Relaxed structures: P63/mmc AuSn(0001) on Fd-3m LaMg2(111)

9 cells of AuSn(0001) on 4 of LaMg2(111), with [1-210] along [10-1]; the film is strained by −4.7% and −4.7% in the plane and +7.2% along its normal. The learned potential PET-MAD placed the film on the substrate, for up to three pairs of terminations. DFT then relaxed up to 6 Å on each side of the interface, with the rest of the substrate held and the rest of the film rigid, and the same atoms of each slab alone.

The interface (45 Au, 24 La, 48 Mg and 45 Sn atoms), relaxed in r2SCAN+rVV10:
162
Lattice="12.3869 0 0 -6.1934 10.7273 0 0 0 40.96" pbc="T T F"
Mg 1.529 2.679 6.51
Mg 4.638 2.681 6.511
Mg 7.722 2.679 6.51
Mg 10.831 2.681 6.511
Mg -0.012 5.352 6.514
Mg 6.182 5.352 6.514
Mg -1.568 8.043 6.51
Mg 1.541 8.044 6.511
Mg 4.626 8.043 6.51
Mg 7.734 8.044 6.511
Mg -3.108 10.716 6.514
Mg 3.085 10.716 6.514
La 3.082 5.359 8.302
La 9.276 5.359 8.302
La -0.014 10.722 8.302
La 6.179 10.722 8.302
Mg -0.005 3.571 8.958
Mg 6.188 3.571 8.958
Mg -3.102 8.935 8.958
Mg 3.091 8.935 8.958
La 3.091 1.791 9.51
La 9.284 1.791 9.51
La -0.006 7.154 9.51
La 6.188 7.154 9.51
Mg 0 1.788 11.433
Mg 6.193 1.788 11.433
Mg -1.548 4.47 11.433
Mg 1.548 4.47 11.433
Mg 4.645 4.47 11.433
Mg 7.742 4.47 11.433
Mg -3.097 7.152 11.433
Mg 3.097 7.152 11.433
Mg -4.645 9.833 11.433
Mg -1.548 9.833 11.433
Mg 1.548 9.833 11.433
Mg 4.645 9.833 11.433
La 3.097 1.788 13.329
La 9.29 1.788 13.329
La 0 7.152 13.329
La 6.193 7.152 13.329
Mg 0 0 13.961
Mg 6.193 0 13.961
Mg -3.097 5.364 13.961
Mg 3.097 5.364 13.961
La -0.011 3.58 14.53
La 6.213 3.585 14.528
La -3.095 8.921 14.527
La 3.104 8.945 14.528
Mg 7.738 0.905 16.448
Mg -1.6 6.237 16.432
Mg 1.542 6.219 16.412
Mg -0.019 8.932 16.404
Mg 1.525 0.891 16.463
Mg 4.657 0.896 16.471
Mg 10.841 0.914 16.456
Mg 3.108 3.59 16.504
Mg 9.25 3.581 16.508
Mg 4.68 6.223 16.483
Mg 7.729 6.23 16.546
Mg 6.228 8.926 16.473
La 3.139 8.915 17.824
La -0.043 3.525 18.291
La -3.147 8.967 18.279
La 6.171 3.536 18.353
Mg -0.013 7.112 18.834
Mg 3.084 1.857 18.969
Mg 9.275 1.772 19.082
Mg 6.16 7.166 19.216
La 0.405 10.376 19.759
La 2.986 5.629 19.92
La 6.006 10.676 20.031
La 9.15 5.314 20.141
Au 3.576 0.001 20.724
Au 3.407 8.903 20.733
Au -0.144 5.348 20.791
Au -1.59 8.036 20.771
Au 7.367 2.372 20.916
Au -1.432 2.711 20.945
Au 1.48 2.71 20.899
Au 5.988 4.986 20.973
Au -4.452 8.378 21.01
Sn 1.075 7.821 22.001
Sn 3.949 3.447 22.23
Sn 9.464 0.58 22.284
Sn 5.51 7.588 22.256
Sn 1.562 0.281 22.794
Sn 5.58 0.288 22.806
Au 3.018 6.172 23.025
Sn 7.828 4.148 23.079
Au -1.82 4.535 23.128
Sn -2.812 7.141 23.121
Sn 0.932 4.363 23.193
Au -0.691 1.654 23.653
Au 3.425 8.921 23.802
Au 5.5 5.252 24.032
Au 3.535 1.561 24.142
Au 7.645 1.589 24.112
Au -0.621 8.539 24.093
Au 7.41 8.595 24.116
Sn 9.807 2.827 25.447
Sn 5.43 10.001 25.409
Sn 5.574 2.771 25.549
Sn -0.657 6.114 25.48
Sn -2.718 9.823 25.492
Sn 1.434 9.856 25.492
Sn 1.386 2.696 25.601
Sn 7.676 6.228 25.599
Sn 3.442 6.317 25.727
Au -0.631 1.52 27.02
Au 3.498 1.52 27.02
Au 7.627 1.52 27.02
Au -2.696 5.095 27.02
Au 1.433 5.095 27.02
Au 5.562 5.095 27.02
Au -4.76 8.671 27.02
Au -0.631 8.671 27.02
Au 3.498 8.671 27.02
Sn 1.433 0.328 28.518
Sn 5.562 0.328 28.518
Sn 9.691 0.328 28.518
Sn -0.631 3.903 28.518
Sn 3.498 3.903 28.518
Sn 7.627 3.903 28.518
Sn -2.696 7.479 28.518
Sn 1.433 7.479 28.518
Sn 5.562 7.479 28.518
Au -0.633 1.519 30.018
Au 3.496 1.519 30.018
Au 7.625 1.519 30.018
Au -2.697 5.095 30.018
Au 1.432 5.095 30.018
Au 5.561 5.095 30.018
Au -4.762 8.67 30.018
Au -0.633 8.67 30.018
Au 3.496 8.67 30.018
Sn 1.433 2.709 31.525
Sn 5.561 2.709 31.525
Sn 9.69 2.709 31.525
Sn -0.632 6.285 31.525
Sn 3.497 6.285 31.525
Sn 7.626 6.285 31.525
Sn -2.696 9.861 31.525
Sn 1.433 9.861 31.525
Sn 5.561 9.861 31.525
Au -0.635 1.517 33.075
Au 3.494 1.517 33.075
Au 7.623 1.517 33.075
Au -2.699 5.092 33.075
Au 1.43 5.092 33.075
Au 5.559 5.092 33.075
Au -4.764 8.668 33.075
Au -0.635 8.668 33.075
Au 3.494 8.668 33.075
Sn 1.43 0.325 34.502
Sn 5.559 0.325 34.502
Sn 9.688 0.325 34.502
Sn -0.634 3.9 34.502
Sn 3.495 3.9 34.502
Sn 7.624 3.9 34.502
Sn -2.699 7.476 34.502
Sn 1.43 7.476 34.502
Sn 5.559 7.476 34.502

The strained slab of P63/mmc AuSn(0001) alone (45 Au and 45 Sn atoms), relaxed in r2SCAN+rVV10:
90
Lattice="12.3869 0 0 -6.1934 10.7273 0 0 0 26.88" pbc="T T F"
Sn 8.512 0.81 6.59
Sn 2.518 1.742 6.624
Au -2.024 7.219 6.623
Au 7.633 7.261 6.731
Au -3.311 9.7 6.878
Sn 4.931 7.494 7.189
Au 2.553 8.979 7.436
Au -0.168 2.114 7.574
Au 6.387 2.258 7.552
Au -0.97 4.882 7.575
Sn 0.497 7.279 7.674
Sn 7.536 4.715 7.762
Au 9.598 2.85 8.143
Au 3.963 3.452 8.182
Sn -1.037 10.68 8.172
Au 2.947 6.134 8.506
Au 10.424 0.206 8.674
Sn 1.3 4.014 8.824
Sn -5.248 10.654 8.754
Sn -3.137 7.664 9.094
Au 6.492 8.001 9.443
Au 5.552 5.22 9.628
Au 3.228 1.23 9.833
Au 7.831 1.26 9.792
Au -2.85 5.044 9.867
Au -0.595 8.537 9.882
Au 3.723 8.522 9.961
Sn 5.546 2.637 10.976
Sn 9.774 2.594 11.276
Sn -0.582 6.12 11.288
Sn 1.483 9.726 11.276
Sn 1.344 2.669 11.431
Sn 3.425 6.12 11.356
Sn 7.518 6.228 11.408
Sn 5.61 9.897 11.416
Sn -2.743 9.767 11.453
Au -0.65 1.457 12.804
Au 3.479 1.457 12.804
Au 7.608 1.457 12.804
Au -2.714 5.033 12.804
Au 1.415 5.033 12.804
Au 5.544 5.033 12.804
Au -4.779 8.609 12.804
Au -0.65 8.609 12.804
Au 3.479 8.609 12.804
Sn 1.415 0.265 14.301
Sn 5.544 0.265 14.301
Sn 9.673 0.265 14.301
Sn -0.65 3.841 14.301
Sn 3.479 3.841 14.301
Sn 7.608 3.841 14.301
Sn -2.714 7.417 14.301
Sn 1.415 7.417 14.301
Sn 5.544 7.417 14.301
Au -0.651 1.456 15.801
Au 3.478 1.456 15.801
Au 7.607 1.456 15.801
Au -2.716 5.032 15.801
Au 1.413 5.032 15.801
Au 5.542 5.032 15.801
Au -4.78 8.608 15.801
Au -0.651 8.608 15.801
Au 3.478 8.608 15.801
Sn 1.414 2.647 17.309
Sn 5.543 2.647 17.309
Sn 9.672 2.647 17.309
Sn -0.65 6.223 17.309
Sn 3.479 6.223 17.309
Sn 7.607 6.223 17.309
Sn -2.715 9.799 17.309
Sn 1.414 9.799 17.309
Sn 5.543 9.799 17.309
Au -0.653 1.454 18.858
Au 3.476 1.454 18.858
Au 7.605 1.454 18.858
Au -2.718 5.03 18.858
Au 1.411 5.03 18.858
Au 5.54 5.03 18.858
Au -4.782 8.606 18.858
Au -0.653 8.606 18.858
Au 3.476 8.606 18.858
Sn 1.412 0.262 20.285
Sn 5.541 0.262 20.285
Sn 9.67 0.262 20.285
Sn -0.653 3.838 20.285
Sn 3.476 3.838 20.285
Sn 7.605 3.838 20.285
Sn -2.717 7.414 20.285
Sn 1.412 7.414 20.285
Sn 5.541 7.414 20.285

The interface (45 Au, 24 La, 48 Mg and 45 Sn atoms), relaxed in r2SCAN+rVV10:
162
Lattice="12.3869 0 0 -6.1934 10.7273 0 0 0 43.2" pbc="T T F"
La 3.088 5.355 7.61
La 9.281 5.355 7.61
La -0.009 10.718 7.61
La 6.184 10.718 7.61
Mg -0.007 3.571 7.935
Mg 6.187 3.571 7.935
Mg -3.103 8.934 7.935
Mg 3.09 8.934 7.935
La 3.099 1.789 8.705
La 9.293 1.789 8.705
La 0.002 7.153 8.705
La 6.196 7.153 8.705
Mg 0.001 1.787 10.547
Mg 6.195 1.787 10.547
Mg 1.547 4.468 10.548
Mg 7.74 4.468 10.548
Mg -3.095 7.151 10.547
Mg 3.098 7.151 10.547
Mg -1.55 9.832 10.548
Mg 4.644 9.832 10.548
Mg -1.55 4.466 10.552
Mg 4.643 4.466 10.552
Mg -4.647 9.83 10.552
Mg 1.547 9.83 10.552
La 3.097 1.788 12.432
La 9.29 1.788 12.432
La 0 7.152 12.432
La 6.193 7.152 12.432
Mg 0 0 13.064
Mg 6.193 0 13.064
Mg -3.097 5.364 13.064
Mg 3.097 5.364 13.064
La 0 3.576 13.696
La 6.193 3.576 13.696
La -3.097 8.939 13.696
La 3.097 8.939 13.696
Mg 1.548 0.894 15.592
Mg 4.645 0.894 15.592
Mg 7.742 0.894 15.592
Mg 10.838 0.894 15.592
Mg 3.097 3.576 15.592
Mg 9.29 3.576 15.592
Mg -1.548 6.258 15.592
Mg 1.548 6.258 15.592
Mg 4.645 6.258 15.592
Mg 7.742 6.258 15.592
Mg 0 8.939 15.592
Mg 6.193 8.939 15.592
La 0.081 3.533 17.332
La 6.111 3.517 17.351
La -3.09 9.042 17.354
La 3.095 8.943 17.529
Mg 9.285 1.73 18.049
Mg 0.052 7.187 18.049
Mg 6.14 7.188 18.045
Mg 3.089 1.795 18.337
La 9.282 5.374 18.47
La 0.04 0.035 19.163
La 6.133 0.035 19.182
La 3.092 5.317 19.164
Mg -1.677 2.956 20.37
Mg 7.89 2.96 20.403
Mg 6.49 5.348 20.369
Mg -0.3 5.353 20.387
Mg -4.485 7.791 20.395
Mg -1.715 7.793 20.39
Mg 9.294 0.157 20.701
Mg 1.416 7.979 20.703
Mg 4.771 7.972 20.687
Mg 1.305 2.829 20.964
Mg 4.898 2.839 20.975
Mg -3.108 10.437 20.978
Au -3.086 5.364 21.492
Au 7.018 1.17 22.014
Au 11.555 1.195 22.025
Au 1.678 5.5 22.011
Au 4.542 5.505 22.019
Au -0.614 9.418 22.033
Au 6.779 9.436 22.002
Au 3.102 1.792 22.544
Au 3.11 8.94 22.478
Sn -0.961 4.134 23.313
Sn 7.155 4.158 23.318
Sn -3.102 7.829 23.322
Sn 9.285 0.675 23.819
Sn 0.974 7.718 23.82
Sn 5.233 7.718 23.821
Sn 1.029 0.6 24.017
Sn 5.17 0.603 24.032
Sn 3.097 4.185 24.018
Au -3.096 5.372 24.71
Au -1.06 1.979 25.116
Au 7.248 1.998 25.116
Au 0.856 5.3 25.113
Au 5.317 5.305 25.125
Au -5.021 8.846 25.123
Au -1.187 8.832 25.121
Au 3.08 8.958 25.301
Au 3.088 1.801 25.384
Sn 9.291 3.108 26.583
Sn -1.135 6.504 26.583
Sn 3.09 6.511 26.612
Sn 7.328 6.506 26.566
Sn 0.965 10.182 26.601
Sn 5.205 10.171 26.612
Sn 0.978 3.02 26.714
Sn 5.204 3.023 26.711
Sn -3.105 10.086 26.711
Au -1.033 1.798 28.129
Au 3.096 1.798 28.129
Au 7.225 1.798 28.129
Au -3.097 5.373 28.129
Au 1.032 5.373 28.129
Au 5.161 5.373 28.129
Au -5.162 8.949 28.129
Au -1.033 8.949 28.129
Au 3.096 8.949 28.129
Sn 1.032 0.606 29.627
Sn 5.161 0.606 29.627
Sn 9.29 0.606 29.627
Sn -1.033 4.182 29.627
Sn 3.096 4.182 29.627
Sn 7.225 4.182 29.627
Sn -3.097 7.757 29.627
Sn 1.032 7.757 29.627
Sn 5.161 7.757 29.627
Au -1.034 1.797 31.126
Au 3.094 1.797 31.126
Au 7.223 1.797 31.126
Au -3.099 5.373 31.126
Au 1.03 5.373 31.126
Au 5.159 5.373 31.126
Au -5.163 8.949 31.126
Au -1.034 8.949 31.126
Au 3.094 8.949 31.126
Sn 1.031 2.988 32.634
Sn 5.16 2.988 32.634
Sn 9.289 2.988 32.634
Sn -1.034 6.563 32.634
Sn 3.095 6.563 32.634
Sn 7.224 6.563 32.634
Sn -3.098 10.139 32.634
Sn 1.031 10.139 32.634
Sn 5.16 10.139 32.634
Au -1.036 1.795 34.184
Au 3.093 1.795 34.184
Au 7.222 1.795 34.184
Au -3.101 5.371 34.184
Au 1.028 5.371 34.184
Au 5.157 5.371 34.184
Au -5.165 8.946 34.184
Au -1.037 8.946 34.184
Au 3.092 8.946 34.184
Sn 1.029 0.603 35.61
Sn 5.158 0.603 35.61
Sn 9.287 0.603 35.61
Sn -1.036 4.179 35.61
Sn 3.093 4.179 35.61
Sn 7.222 4.179 35.61
Sn -3.1 7.754 35.61
Sn 1.029 7.754 35.61
Sn 5.158 7.754 35.61

The interface (45 Au, 24 La, 48 Mg and 45 Sn atoms), relaxed in r2SCAN+rVV10:
162
Lattice="12.3869 0 0 -6.1934 10.7273 0 0 0 43.2" pbc="T T F"
Mg 1.529 2.679 7.403
Mg 4.638 2.681 7.405
Mg 7.722 2.679 7.403
Mg 10.831 2.681 7.405
Mg -0.012 5.352 7.407
Mg 6.182 5.352 7.407
Mg -1.568 8.043 7.403
Mg 1.541 8.044 7.405
Mg 4.626 8.043 7.403
Mg 7.734 8.044 7.405
Mg -3.108 10.716 7.407
Mg 3.085 10.716 7.407
La 3.082 5.359 9.195
La 9.276 5.359 9.195
La -0.014 10.722 9.195
La 6.179 10.722 9.195
Mg -0.005 3.571 9.851
Mg 6.188 3.571 9.851
Mg -3.102 8.935 9.851
Mg 3.091 8.935 9.851
La 3.091 1.791 10.404
La 9.284 1.791 10.404
La -0.006 7.154 10.404
La 6.188 7.154 10.404
Mg 0 1.788 12.327
Mg 6.193 1.788 12.327
Mg -1.548 4.47 12.327
Mg 1.548 4.47 12.327
Mg 4.645 4.47 12.327
Mg 7.742 4.47 12.327
Mg -3.097 7.152 12.327
Mg 3.097 7.152 12.327
Mg -4.645 9.833 12.327
Mg -1.548 9.833 12.327
Mg 1.548 9.833 12.327
Mg 4.645 9.833 12.327
La 3.097 1.788 14.223
La 9.29 1.788 14.223
La 0 7.152 14.223
La 6.193 7.152 14.223
Mg 0 0 14.855
Mg 6.193 0 14.855
Mg -3.097 5.364 14.855
Mg 3.097 5.364 14.855
La -3.064 8.932 15.446
La 3.069 8.941 15.442
La 0.008 3.614 15.46
La 6.197 3.574 15.499
Mg -1.518 6.279 17.28
Mg 1.546 6.271 17.284
Mg 0.005 8.935 17.271
Mg 1.536 0.897 17.441
Mg 4.654 0.882 17.372
Mg 7.745 0.906 17.386
Mg 10.855 0.921 17.432
Mg 3.09 3.584 17.4
Mg 9.309 3.613 17.415
Mg 4.63 6.258 17.4
Mg 7.75 6.268 17.394
Mg 6.187 8.954 17.42
La 3.22 9.017 19.329
La -3.218 8.954 19.386
La -0.016 3.429 19.504
La 6.205 3.606 19.555
Mg 0.059 7.202 19.749
Mg 3.218 1.809 19.817
Mg 9.18 1.875 19.874
Mg 6.16 7.05 19.878
La 0.016 10.334 20.345
La 2.681 5.525 20.384
La -2.673 5.724 20.367
La 0.06 0.067 20.884
Sn 2.08 8.42 22.302
Sn 0.01 4.984 22.383
Sn -1.948 8.421 22.365
Sn 10.156 1.491 22.515
Sn 2.324 1.635 22.491
Sn 6.234 1.812 22.519
Sn 7.871 4.549 22.506
Sn 4.731 4.708 22.526
Sn 6.474 8.133 22.492
Au 4.295 9.626 23.45
Au 2.231 6.036 23.649
Au -4.031 9.802 23.579
Au 0.074 9.798 23.625
Au 0.023 2.537 23.672
Au -2.167 6.028 23.68
Au 4.187 2.574 24.134
Au 8.313 2.457 24.162
Au 6.344 6.099 24.176
Sn 0.069 7.3 25.145
Sn 0.052 0.123 25.151
Sn 4.181 0.065 25.324
Sn 2.015 3.762 25.345
Sn -3.956 7.435 25.343
Sn 4.143 7.394 25.268
Sn 2.222 10.678 25.273
Sn -1.913 3.735 25.364
Sn 6.278 3.703 25.569
Au 2.14 6.144 26.747
Au 0.086 9.654 26.74
Au 0.09 2.451 26.792
Au -1.947 6.122 26.759
Au -4.108 9.738 26.789
Au 4.286 9.688 26.785
Au 4.158 2.498 26.904
Au 8.399 2.461 26.911
Au 6.281 6.153 26.915
Sn 2.171 1.32 28.329
Sn 6.3 1.32 28.329
Sn 10.429 1.32 28.329
Sn 0.106 4.896 28.329
Sn 4.235 4.896 28.329
Sn 8.364 4.896 28.329
Sn -1.958 8.472 28.329
Sn 2.171 8.472 28.329
Sn 6.3 8.472 28.329
Au 0.106 2.512 29.827
Au 4.235 2.512 29.827
Au 8.364 2.512 29.827
Au -1.958 6.088 29.827
Au 2.171 6.088 29.827
Au 6.3 6.088 29.827
Au -4.023 9.664 29.827
Au 0.106 9.664 29.827
Au 4.235 9.664 29.827
Sn 0.105 0.132 31.327
Sn 4.234 0.132 31.327
Sn 8.363 0.132 31.327
Sn -1.959 3.708 31.327
Sn 2.17 3.708 31.327
Sn 6.299 3.708 31.327
Sn -4.023 7.283 31.327
Sn 0.106 7.283 31.327
Sn 4.235 7.283 31.327
Au 0.104 2.514 32.82
Au 4.233 2.514 32.82
Au 8.362 2.514 32.82
Au -1.96 6.09 32.82
Au 2.169 6.09 32.82
Au 6.298 6.09 32.82
Au -4.024 9.666 32.82
Au 0.104 9.666 32.82
Au 4.233 9.666 32.82
Sn 2.169 1.317 34.477
Sn 6.298 1.317 34.477
Sn 10.427 1.317 34.477
Sn 0.105 4.893 34.477
Sn 4.234 4.893 34.477
Sn 8.363 4.893 34.477
Sn -1.96 8.469 34.477
Sn 2.169 8.469 34.477
Sn 6.298 8.469 34.477
Au 0.105 2.509 35.826
Au 4.234 2.509 35.826
Au 8.363 2.509 35.826
Au -1.96 6.085 35.826
Au 2.169 6.085 35.826
Au 6.298 6.085 35.826
Au -4.024 9.66 35.826
Au 0.105 9.66 35.826
Au 4.234 9.66 35.826

The strained slab of P63/mmc AuSn(0001) alone (45 Au and 45 Sn atoms), relaxed in r2SCAN+rVV10:
90
Lattice="12.3869 0 0 -6.1934 10.7273 0 0 0 26.88" pbc="T T F"
Sn 2.116 1.369 6.792
Sn 6.246 1.37 6.792
Sn 10.377 1.37 6.793
Sn 0.053 4.945 6.792
Sn 4.183 4.946 6.792
Sn 8.31 4.945 6.792
Sn -2.011 8.521 6.792
Sn 2.116 8.52 6.792
Sn 6.247 8.521 6.792
Au 0.044 2.568 8.209
Au 4.171 2.567 8.206
Au 8.302 2.566 8.207
Au -2.022 6.142 8.207
Au 2.108 6.142 8.207
Au 6.237 6.143 8.208
Au -4.085 9.718 8.207
Au 0.043 9.719 8.208
Au 4.172 9.718 8.206
Sn 0.06 0.173 9.691
Sn 4.189 0.174 9.692
Sn 8.318 0.173 9.693
Sn -2.005 3.749 9.693
Sn 2.125 3.749 9.694
Sn 6.253 3.748 9.691
Sn -4.069 7.325 9.693
Sn 0.06 7.325 9.691
Sn 4.189 7.325 9.692
Au 0.083 2.543 11.206
Au 4.213 2.543 11.206
Au 8.341 2.543 11.206
Au -1.981 6.12 11.206
Au 2.147 6.12 11.206
Au 6.277 6.119 11.206
Au -4.046 9.695 11.206
Au 0.083 9.695 11.206
Au 4.212 9.695 11.206
Sn 2.162 1.343 12.687
Sn 6.291 1.343 12.687
Sn 10.42 1.343 12.687
Sn 0.097 4.919 12.687
Sn 4.226 4.919 12.687
Sn 8.355 4.919 12.687
Sn -1.967 8.495 12.687
Sn 2.162 8.495 12.687
Sn 6.291 8.495 12.687
Au 0.097 2.535 14.185
Au 4.226 2.535 14.185
Au 8.355 2.535 14.185
Au -1.967 6.111 14.185
Au 2.162 6.111 14.185
Au 6.291 6.111 14.185
Au -4.032 9.687 14.185
Au 0.097 9.687 14.185
Au 4.226 9.687 14.185
Sn 0.096 0.155 15.685
Sn 4.225 0.155 15.685
Sn 8.354 0.155 15.685
Sn -1.968 3.731 15.685
Sn 2.161 3.731 15.685
Sn 6.29 3.731 15.685
Sn -4.032 7.307 15.685
Sn 0.096 7.307 15.685
Sn 4.225 7.307 15.685
Au 0.095 2.537 17.179
Au 4.224 2.537 17.179
Au 8.353 2.537 17.179
Au -1.969 6.113 17.179
Au 2.16 6.113 17.179
Au 6.289 6.113 17.179
Au -4.034 9.689 17.179
Au 0.095 9.689 17.179
Au 4.224 9.689 17.179
Sn 2.16 1.341 18.836
Sn 6.289 1.341 18.836
Sn 10.418 1.341 18.836
Sn 0.096 4.916 18.836
Sn 4.225 4.916 18.836
Sn 8.354 4.916 18.836
Sn -1.969 8.492 18.836
Sn 2.16 8.492 18.836
Sn 6.289 8.492 18.836
Au 0.096 2.532 20.184
Au 4.225 2.532 20.184
Au 8.354 2.532 20.184
Au -1.969 6.108 20.184
Au 2.16 6.108 20.184
Au 6.289 6.108 20.184
Au -4.033 9.683 20.184
Au 0.096 9.683 20.184
Au 4.225 9.683 20.184
